Relaxed structures: P63/mmc Ti3AlC2(0001) on R-3m PdCoO2(01-15)

7 cells of Ti3AlC2(0001) on 3 of PdCoO2(01-15), with [5-4-10] along [31-4-1]; the film is strained by +4.2% and +2.1% in the plane and −1.7% along its normal. The learned potential PET-MAD placed the film on the substrate, for up to three pairs of terminations. DFT then relaxed up to 6 Å on each side of the interface, with the rest of the substrate held and the rest of the film rigid, and the same atoms of each slab alone.

The interface (14 Al, 28 C, 18 Co, 36 O, 18 Pd and 42 Ti atoms), relaxed in r2SCAN+rVV10:
156
Lattice="-4.2255 -7.1764 0 4.2255 -7.1764 0 0 0 43.2" pbc="T T F"
Pd -1.403 -11.126 7.288
Pd 1.414 -11.126 7.288
Pd 0.006 -3.949 7.288
O -2.819 -8.21 7.963
O -0.002 -8.21 7.963
O 2.815 -8.21 7.963
Co -0.001 -14.216 8.17
Co -1.41 -7.04 8.17
Co 1.407 -7.04 8.17
O -2.819 -5.755 8.225
O -0.001 -5.755 8.225
O 2.816 -5.755 8.225
Pd -0.001 -9.776 9.174
Pd -1.409 -2.599 9.174
Pd 1.408 -2.599 9.174
O -0.001 -13.979 10.007
O -1.409 -6.803 10.007
O 1.408 -6.803 10.007
Co -2.819 -5.551 10.123
Co -0.002 -5.551 10.123
Co 2.815 -5.551 10.123
O -0.001 -11.475 10.261
O -1.409 -4.298 10.261
O 1.408 -4.298 10.261
Pd -1.408 -8.441 11.152
Pd 1.408 -8.441 11.152
Pd 0 -1.264 11.152
O -2.817 -5.409 12.008
O 0 -5.409 12.008
O 2.817 -5.409 12.008
Co -0.001 -11.339 12.146
Co -1.41 -4.162 12.146
Co 1.407 -4.162 12.146
O -1.409 -10.085 12.27
O 1.408 -10.085 12.27
O 0 -2.908 12.27
Pd -2.817 -7.044 13.15
Pd 0 -7.044 13.15
Pd 2.817 -7.044 13.15
O -0.005 -11.191 14.026
O -1.41 -4.011 14.026
O 1.405 -4.008 14.026
Co -1.414 -9.946 14.162
Co 1.404 -9.947 14.152
Co -0.001 -2.764 14.156
O -2.819 -8.686 14.299
O -0.007 -8.696 14.279
O 2.814 -8.694 14.272
Pd -0.001 -12.851 15.125
Pd -1.418 -5.668 15.128
Pd 1.401 -5.672 15.108
O 1.395 -9.816 16.044
O -1.421 -9.8 16.067
Co -0.014 -8.554 16.137
Co 2.805 -8.561 16.133
O 0 -2.608 16.051
Co -2.823 -8.543 16.163
O -1.425 -7.31 16.225
O 1.399 -7.329 16.175
O -0.002 -0.136 16.229
Pd -1.424 -11.424 17.225
Pd 1.384 -11.434 17.23
Pd 0.003 -4.233 17.179
O 2.78 -8.5 18.057
O -0.037 -8.415 18.071
Co 1.36 -7.161 18.13
Co 4.144 -7.209 18.175
Co -1.425 -7.129 18.172
O -0.015 -5.897 18.215
O -2.798 -8.46 18.28
O 2.777 -5.948 18.254
O -2.888 -5.873 18.506
Ti 1.834 -3.121 19.824
Ti 0.701 -11.525 19.892
Ti -1.153 -2.08 19.865
Ti 0.092 -8.294 20.004
Ti -0.504 -5.309 19.963
Ti -2.949 -7.309 20.058
Ti 2.495 -6.296 20.104
C -0.571 -10.07 20.881
C -1.771 -3.884 20.901
C 1.266 -4.864 20.955
C 0.637 -1.876 21.004
C 0.081 -13.082 21.092
C 1.897 -8.037 21.069
C -1.11 -6.958 21.082
Ti -1.141 -11.713 22.272
Ti 1.273 -9.721 22.259
Ti -1.745 -8.693 22.295
Ti 3.706 -7.672 22.327
Ti 0.668 -6.622 22.337
Ti -2.335 -5.587 22.305
Ti 0.057 -3.537 22.256
C 0.675 -11.401 23.561
C 0.073 -8.341 23.562
C -2.944 -7.311 23.567
C 2.483 -6.28 23.566
C -0.532 -5.247 23.565
C 1.879 -3.209 23.551
C -1.139 -2.193 23.56
Ti 0.066 -13.122 24.61
Ti -0.538 -10.046 24.61
Ti 1.877 -7.996 24.61
Ti -1.142 -6.971 24.61
Ti 1.273 -4.92 24.61
Ti -1.745 -3.895 24.61
Ti 0.669 -1.845 24.61
Al -1.143 -11.756 26.869
Al 1.272 -9.706 26.869
Al -1.747 -8.68 26.869
Al 3.686 -7.655 26.869
Al 0.668 -6.63 26.869
Al -2.35 -5.605 26.869
Al 0.064 -3.554 26.869
Ti 0.066 -13.123 29.129
Ti -0.538 -10.047 29.129
Ti 1.877 -7.997 29.129
Ti -1.141 -6.971 29.129
Ti 1.273 -4.921 29.129
Ti -1.745 -3.896 29.129
Ti 0.669 -1.845 29.129
C 0.67 -11.414 30.171
C 0.067 -8.338 30.171
C -2.951 -7.313 30.171
C 2.481 -6.287 30.171
C -0.537 -5.262 30.171
C 1.878 -3.212 30.171
C -1.141 -2.187 30.171
Ti -1.144 -11.756 31.439
Ti 1.27 -9.706 31.439
Ti -1.748 -8.681 31.439
Ti 3.685 -7.655 31.439
Ti 0.666 -6.63 31.439
Ti -2.352 -5.605 31.439
Ti 0.063 -3.554 31.439
C 0.062 -13.123 32.709
C -0.542 -10.047 32.709
C 1.873 -7.997 32.709
C -1.146 -6.972 32.709
C 1.269 -4.921 32.709
C -1.749 -3.896 32.709
C 0.666 -1.845 32.709
Ti 0.666 -11.413 33.757
Ti 0.062 -8.338 33.757
Ti -2.956 -7.313 33.757
Ti 2.477 -6.287 33.757
Ti -0.542 -5.262 33.757
Ti 1.873 -3.212 33.757
Ti -1.145 -2.187 33.757
Al -1.127 -11.75 35.967
Al 1.287 -9.699 35.967
Al -1.731 -8.674 35.967
Al 3.702 -7.649 35.967
Al 0.684 -6.624 35.967
Al -2.334 -5.598 35.967
Al 0.08 -3.548 35.967

The strained slab of P63/mmc Ti3AlC2(0001) alone (14 Al, 28 C and 42 Ti atoms), relaxed in r2SCAN+rVV10:
84
Lattice="-4.2255 -7.1764 0 4.2255 -7.1764 0 0 0 30.24" pbc="T T F"
Ti 0.657 -11.379 7.121
Ti 0.053 -8.303 7.121
Ti -2.965 -7.278 7.121
Ti 2.468 -6.253 7.121
Ti -0.551 -5.228 7.121
Ti 1.864 -3.177 7.121
Ti -1.154 -2.152 7.121
C 0.045 -13.096 8.077
C -0.559 -10.02 8.077
C 1.856 -7.97 8.077
C -1.162 -6.944 8.077
C 1.252 -4.894 8.077
C -1.766 -3.869 8.077
C 0.648 -1.818 8.077
Ti -1.16 -11.728 9.409
Ti 1.255 -9.677 9.409
Ti -1.764 -8.652 9.409
Ti 3.669 -7.627 9.409
Ti 0.651 -6.602 9.409
Ti -2.367 -5.577 9.409
Ti 0.047 -3.526 9.409
C 0.654 -11.386 10.67
C 0.05 -8.31 10.67
C -2.968 -7.285 10.67
C 2.465 -6.26 10.67
C -0.553 -5.235 10.67
C 1.861 -3.184 10.67
C -1.157 -2.159 10.67
Ti 0.047 -13.098 11.71
Ti -0.556 -10.022 11.71
Ti 1.858 -7.972 11.71
Ti -1.16 -6.946 11.71
Ti 1.254 -4.896 11.71
Ti -1.764 -3.871 11.71
Ti 0.651 -1.82 11.71
Al -1.162 -11.732 13.969
Al 1.253 -9.681 13.969
Al -1.765 -8.656 13.969
Al 3.667 -7.631 13.969
Al 0.649 -6.606 13.969
Al -2.369 -5.58 13.969
Al 0.046 -3.53 13.969
Ti 0.047 -13.098 16.229
Ti -0.556 -10.023 16.229
Ti 1.858 -7.972 16.229
Ti -1.16 -6.947 16.229
Ti 1.255 -4.897 16.229
Ti -1.764 -3.872 16.229
Ti 0.651 -1.821 16.229
C 0.652 -11.389 17.27
C 0.048 -8.314 17.27
C -2.97 -7.288 17.27
C 2.463 -6.263 17.27
C -0.556 -5.238 17.27
C 1.859 -3.188 17.27
C -1.159 -2.163 17.27
Ti -1.163 -11.732 18.539
Ti 1.252 -9.681 18.539
Ti -1.767 -8.656 18.539
Ti 3.666 -7.631 18.539
Ti 0.648 -6.606 18.539
Ti -2.37 -5.581 18.539
Ti 0.044 -3.53 18.539
C 0.043 -13.099 19.808
C -0.56 -10.023 19.808
C 1.854 -7.973 19.808
C -1.164 -6.947 19.808
C 1.25 -4.897 19.808
C -1.768 -3.872 19.808
C 0.647 -1.821 19.808
Ti 0.647 -11.389 20.857
Ti 0.044 -8.314 20.857
Ti -2.975 -7.288 20.857
Ti 2.458 -6.263 20.857
Ti -0.56 -5.238 20.857
Ti 1.854 -3.188 20.857
Ti -1.164 -2.162 20.857
Al -1.146 -11.725 23.066
Al 1.269 -9.675 23.066
Al -1.75 -8.65 23.066
Al 3.683 -7.625 23.066
Al 0.665 -6.599 23.066
Al -2.353 -5.574 23.066
Al 0.061 -3.524 23.066

The interface (14 Al, 28 C, 18 Co, 36 O, 18 Pd and 42 Ti atoms), relaxed in r2SCAN+rVV10:
156
Lattice="-4.2255 -7.1764 0 4.2255 -7.1764 0 0 0 43.2" pbc="T T F"
O -1.41 -9.588 7.361
O 1.407 -9.588 7.361
O -0.002 -2.412 7.361
Co -2.818 -8.421 7.58
Co -0.001 -8.421 7.58
Co 2.816 -8.421 7.58
O -1.409 -7.181 7.608
O 1.408 -7.181 7.608
O -0.001 -0.005 7.608
Pd -1.41 -11.152 8.528
Pd 1.407 -11.152 8.528
Pd -0.002 -3.976 8.528
O -2.817 -8.175 9.391
O 0 -8.175 9.391
O 2.817 -8.175 9.391
Co -0.002 -14.111 9.465
Co -1.41 -6.935 9.465
Co 1.407 -6.935 9.465
O -2.817 -5.682 9.595
O 0 -5.682 9.595
O 2.817 -5.682 9.595
Pd -0.001 -9.823 10.512
Pd -1.409 -2.647 10.512
Pd 1.408 -2.647 10.512
O 0 -13.961 11.369
O -1.408 -6.784 11.369
O 1.409 -6.784 11.369
Co -2.818 -5.547 11.491
Co -0.001 -5.547 11.491
Co 2.816 -5.547 11.491
O 0 -11.47 11.627
O -1.408 -4.293 11.627
O 1.409 -4.293 11.627
Pd -1.409 -8.426 12.499
Pd 1.409 -8.426 12.499
Pd 0 -1.25 12.499
O -2.814 -5.391 13.376
O -0.001 -5.394 13.374
O 2.818 -5.39 13.374
Co 0.003 -11.31 13.509
Co -1.405 -4.14 13.516
Co 1.411 -4.142 13.517
O -1.407 -10.065 13.646
O 1.413 -10.062 13.654
O 0.005 -2.889 13.661
Pd -0.004 -7.073 14.446
Pd 2.82 -7.071 14.441
Pd -2.807 -7.069 14.452
O 0.007 -11.179 15.389
O -1.4 -4.009 15.406
O 1.413 -4.024 15.408
Co -1.392 -9.887 15.54
Co 1.434 -9.873 15.537
Co 0.023 -2.719 15.542
O -2.801 -8.657 15.625
O 0.02 -8.64 15.638
O 2.847 -8.649 15.615
Pd -0.018 -12.973 16.367
Pd 1.329 -5.814 16.436
Pd -1.409 -5.743 16.456
O -1.379 -9.677 17.443
O 1.5 -9.569 17.5
O 0.065 -2.441 17.551
Co 0.033 -8.459 17.745
Co -2.754 -8.405 17.69
Co 2.905 -8.372 17.717
O -4.151 -7.165 17.834
O -1.358 -7.217 17.877
Pd 1.154 -11.514 18.031
Pd -1.513 -11.725 18.123
O 1.429 -7.195 18.186
Pd -0.149 -4.453 18.28
Ti -0.044 -13.747 19.704
Ti 0.506 -2.381 19.724
Ti 1.668 -8.585 19.783
Ti -1.318 -7.607 19.801
Ti 1.211 -5.722 19.804
Ti -0.615 -10.55 19.918
Ti -1.952 -4.566 19.997
C -0.043 -4.19 20.804
C 1.139 -10.303 20.949
C -1.922 -9.297 20.871
C 3.544 -8.266 20.856
C 0.511 -7.271 20.923
C -2.527 -6.269 20.895
C 2.966 -5.2 20.874
Ti 1.726 -3.842 22.13
Ti 0.497 -12.052 22.194
Ti -0.069 -8.941 22.201
Ti -3.121 -7.942 22.158
Ti 2.367 -6.924 22.157
Ti -0.652 -5.9 22.177
Ti -1.269 -2.782 22.16
C -0.072 -13.749 23.442
C -0.681 -10.668 23.448
C 1.746 -8.618 23.439
C -1.286 -7.594 23.439
C 1.137 -5.544 23.434
C -1.877 -4.52 23.436
C 0.535 -2.474 23.432
Ti 1.13 -10.331 24.489
Ti -1.888 -9.306 24.489
Ti 3.545 -8.281 24.489
Ti 0.527 -7.256 24.489
Ti -2.492 -6.231 24.489
Ti 2.941 -5.205 24.489
Ti -0.077 -4.18 24.489
Al 0.525 -12.041 26.748
Al -0.079 -8.966 26.748
Al -3.097 -7.94 26.748
Al 2.336 -6.915 26.748
Al -0.682 -5.89 26.748
Al 1.732 -3.839 26.748
Al -1.286 -2.814 26.748
Ti 1.13 -10.332 29.008
Ti -1.888 -9.307 29.008
Ti 3.545 -8.282 29.008
Ti 0.527 -7.256 29.008
Ti -2.491 -6.231 29.008
Ti 2.941 -5.206 29.008
Ti -0.077 -4.181 29.008
C -0.076 -13.749 30.049
C -0.68 -10.673 30.049
C 1.735 -8.623 30.049
C -1.283 -7.598 30.049
C 1.131 -5.547 30.049
C -1.887 -4.522 30.049
C 0.528 -2.472 30.049
Ti 0.524 -12.041 31.318
Ti -0.08 -8.966 31.318
Ti -3.098 -7.94 31.318
Ti 2.335 -6.915 31.318
Ti -0.684 -5.89 31.318
Ti 1.731 -3.84 31.318
Ti -1.287 -2.814 31.318
C 1.126 -10.332 32.587
C -1.892 -9.307 32.587
C 3.541 -8.282 32.587
C 0.523 -7.257 32.587
C -2.495 -6.231 32.587
C 2.937 -5.206 32.587
C -0.081 -4.181 32.587
Ti -0.081 -13.749 33.636
Ti -0.684 -10.673 33.636
Ti 1.73 -8.623 33.636
Ti -1.288 -7.598 33.636
Ti 1.127 -5.547 33.636
Ti -1.891 -4.522 33.636
Ti 0.523 -2.472 33.636
Al 0.541 -12.035 35.846
Al -0.063 -8.959 35.846
Al -3.081 -7.934 35.846
Al 2.352 -6.909 35.846
Al -0.666 -5.884 35.846
Al 1.748 -3.833 35.846
Al -1.27 -2.808 35.846

The interface (14 Al, 28 C, 18 Co, 36 O, 18 Pd and 42 Ti atoms), relaxed in r2SCAN+rVV10:
156
Lattice="-4.2255 -7.1764 0 4.2255 -7.1764 0 0 0 43.2" pbc="T T F"
O -1.41 -9.588 7.457
O 1.407 -9.588 7.457
O -0.002 -2.412 7.457
Co -2.818 -8.421 7.675
Co -0.001 -8.421 7.675
Co 2.816 -8.421 7.675
O -1.409 -7.181 7.704
O 1.408 -7.181 7.704
O -0.001 -0.005 7.704
Pd -1.41 -11.152 8.623
Pd 1.407 -11.152 8.623
Pd -0.002 -3.976 8.623
O -2.817 -8.175 9.486
O 0 -8.175 9.486
O 2.817 -8.175 9.486
Co -0.002 -14.111 9.56
Co -1.41 -6.935 9.56
Co 1.407 -6.935 9.56
O -2.817 -5.682 9.69
O 0 -5.682 9.69
O 2.817 -5.682 9.69
Pd -0.001 -9.823 10.607
Pd -1.409 -2.647 10.607
Pd 1.408 -2.647 10.607
O 0 -13.961 11.464
O -1.408 -6.784 11.464
O 1.409 -6.784 11.464
Co -2.818 -5.547 11.586
Co -0.001 -5.547 11.586
Co 2.816 -5.547 11.586
O 0 -11.47 11.722
O -1.408 -4.293 11.722
O 1.409 -4.293 11.722
Pd -1.409 -8.426 12.594
Pd 1.409 -8.426 12.594
Pd 0 -1.25 12.594
O -2.822 -5.397 13.471
O -0.004 -5.397 13.476
O 2.812 -5.397 13.473
Co -0.004 -11.323 13.599
Co 1.403 -4.151 13.601
Co -1.416 -4.147 13.6
O -1.413 -10.075 13.716
O 1.402 -10.072 13.719
O -0.006 -2.9 13.714
Pd -2.824 -7.054 14.569
Pd 2.802 -7.053 14.575
Pd -0.003 -7.045 14.595
O -0.011 -11.188 15.485
O -1.428 -4.012 15.489
O 1.399 -4.013 15.497
Co -1.426 -9.913 15.6
Co 1.391 -9.918 15.621
Co -0.019 -2.742 15.598
O -2.833 -8.67 15.701
O -0.017 -8.668 15.72
O 2.8 -8.673 15.699
Pd 0.013 -12.88 16.564
Pd -1.449 -5.682 16.603
Pd 1.412 -5.663 16.647
O -1.447 -9.764 17.468
O 1.378 -9.816 17.488
O -0.028 -2.61 17.464
Co -0.021 -8.558 17.71
Co 2.78 -8.577 17.697
Co -2.863 -8.543 17.688
O -1.451 -7.277 17.889
O 1.391 -7.296 17.88
O -0.026 -0.109 17.866
Pd -0.972 -11.588 18.582
Pd -0.113 -4.48 18.607
Al -1.229 -6.527 19.514
Al -0.103 -13.85 19.564
Al 1.482 -7.794 19.639
Pd 1.501 -11.743 19.738
Al -2.621 -9.833 19.713
Al -1.061 -2.581 19.798
Al 0.023 -9.77 19.854
Al 1.631 -5.304 19.968
Ti -0.123 -4.688 21.906
Ti -1.318 -10.887 21.986
Ti -0.66 -7.855 21.975
Ti 2.336 -6.808 22.017
Ti -3.084 -5.776 21.981
Ti 0.484 -1.628 21.998
Ti 1.7 -9.85 22.06
C -0.68 -12.602 23.008
C -2.48 -7.481 23.005
C 0.499 -6.436 23.001
C -1.9 -4.403 23.025
C 1.099 -3.366 23.018
C -0.103 -9.537 23.074
C 2.931 -8.499 23.066
Ti 0.505 -11.239 24.311
Ti -1.907 -9.184 24.306
Ti 1.106 -8.148 24.327
Ti 4.14 -7.129 24.315
Ti -1.286 -6.109 24.285
Ti 1.7 -5.075 24.299
Ti -0.69 -3.036 24.313
C -1.306 -10.891 25.585
C 1.712 -9.866 25.585
C -0.702 -7.816 25.585
C 2.316 -6.79 25.585
C -3.117 -5.765 25.585
C -0.099 -4.74 25.585
C 0.505 -1.665 25.585
Ti -0.701 -12.601 26.627
Ti -0.097 -9.526 26.627
Ti 2.921 -8.501 26.627
Ti -2.512 -7.475 26.627
Ti 0.507 -6.45 26.627
Ti -1.908 -4.4 26.627
Ti 1.11 -3.374 26.627
Al 0.511 -11.236 28.887
Al -1.903 -9.185 28.887
Al 1.115 -8.16 28.887
Al 4.133 -7.135 28.887
Al -1.3 -6.11 28.887
Al 1.719 -5.085 28.887
Al -0.696 -3.034 28.887
Ti -0.7 -12.602 31.147
Ti -0.097 -9.526 31.147
Ti 2.921 -8.501 31.147
Ti -2.511 -7.476 31.147
Ti 0.507 -6.451 31.147
Ti -1.908 -4.4 31.147
Ti 1.111 -3.375 31.147
C -1.305 -10.893 32.185
C 1.713 -9.867 32.185
C -0.701 -7.817 32.185
C 2.317 -6.792 32.185
C -3.116 -5.766 32.185
C -0.097 -4.741 32.185
C 0.506 -1.666 32.185
Ti 0.506 -11.234 33.432
Ti -1.909 -9.183 33.432
Ti 1.11 -8.158 33.432
Ti 4.128 -7.133 33.432
Ti -1.305 -6.108 33.432
Ti 1.713 -5.082 33.432
Ti -0.701 -3.032 33.432
C -0.699 -12.603 34.768
C -0.095 -9.527 34.768
C 2.923 -8.502 34.768
C -2.51 -7.477 34.768
C 0.508 -6.451 34.768
C -1.906 -4.401 34.768
C 1.112 -3.376 34.768
Ti -1.309 -10.889 35.684
Ti 1.71 -9.864 35.684
Ti -0.705 -7.814 35.684
Ti 2.313 -6.788 35.684
Ti -3.12 -5.763 35.684
Ti -0.101 -4.738 35.684
Ti 0.502 -1.663 35.684

The strained slab of P63/mmc Ti3AlC2(0001) alone (14 Al, 28 C and 42 Ti atoms), relaxed in r2SCAN+rVV10:
84
Lattice="-4.2255 -7.1764 0 4.2255 -7.1764 0 0 0 30.24" pbc="T T F"
Al 0.416 -11.015 7.168
Al -1.999 -8.965 7.168
Al 1.02 -7.94 7.168
Al 4.038 -6.915 7.168
Al -1.395 -5.889 7.168
Al 1.623 -4.864 7.168
Al -0.791 -2.814 7.168
Ti -1.385 -10.667 9.359
Ti 1.633 -9.642 9.359
Ti -0.781 -7.591 9.359
Ti 2.237 -6.566 9.359
Ti -3.196 -5.541 9.359
Ti -0.178 -4.516 9.359
Ti 0.426 -1.44 9.359
C -0.777 -12.387 10.419
C -0.174 -9.311 10.419
C 2.845 -8.286 10.419
C -2.588 -7.261 10.419
C 0.43 -6.235 10.419
C -1.984 -4.185 10.419
C 1.034 -3.16 10.419
Ti 0.426 -11.019 11.687
Ti -1.988 -8.969 11.687
Ti 1.03 -7.943 11.687
Ti 4.048 -6.918 11.687
Ti -1.385 -5.893 11.687
Ti 1.634 -4.868 11.687
Ti -0.781 -2.817 11.687
C -1.39 -10.677 12.969
C 1.628 -9.651 12.969
C -0.787 -7.601 12.969
C 2.232 -6.576 12.969
C -3.201 -5.551 12.969
C -0.183 -4.525 12.969
C 0.421 -1.45 12.969
Ti -0.785 -12.387 14.011
Ti -0.181 -9.311 14.011
Ti 2.837 -8.286 14.011
Ti -2.596 -7.261 14.011
Ti 0.422 -6.235 14.011
Ti -1.992 -4.185 14.011
Ti 1.026 -3.16 14.011
Al 0.427 -11.021 16.271
Al -1.988 -8.971 16.271
Al 1.031 -7.946 16.271
Al 4.049 -6.92 16.271
Al -1.384 -5.895 16.271
Al 1.634 -4.87 16.271
Al -0.78 -2.819 16.271
Ti -0.785 -12.387 18.531
Ti -0.181 -9.312 18.531
Ti 2.837 -8.286 18.531
Ti -2.596 -7.261 18.531
Ti 0.422 -6.236 18.531
Ti -1.992 -4.186 18.531
Ti 1.026 -3.16 18.531
C -1.389 -10.678 19.57
C 1.629 -9.653 19.57
C -0.786 -7.602 19.57
C 2.233 -6.577 19.57
C -3.2 -5.552 19.57
C -0.182 -4.527 19.57
C 0.422 -1.451 19.57
Ti 0.422 -11.019 20.817
Ti -1.993 -8.969 20.817
Ti 1.025 -7.943 20.817
Ti 4.043 -6.918 20.817
Ti -1.389 -5.893 20.817
Ti 1.629 -4.868 20.817
Ti -0.786 -2.817 20.817
C -0.783 -12.388 22.152
C -0.18 -9.312 22.152
C 2.839 -8.287 22.152
C -2.594 -7.262 22.152
C 0.424 -6.237 22.152
C -1.991 -4.186 22.152
C 1.028 -3.161 22.152
Ti -1.393 -10.675 23.068
Ti 1.625 -9.649 23.068
Ti -0.789 -7.599 23.068
Ti 2.229 -6.574 23.068
Ti -3.204 -5.549 23.068
Ti -0.186 -4.523 23.068
Ti 0.418 -1.448 23.068
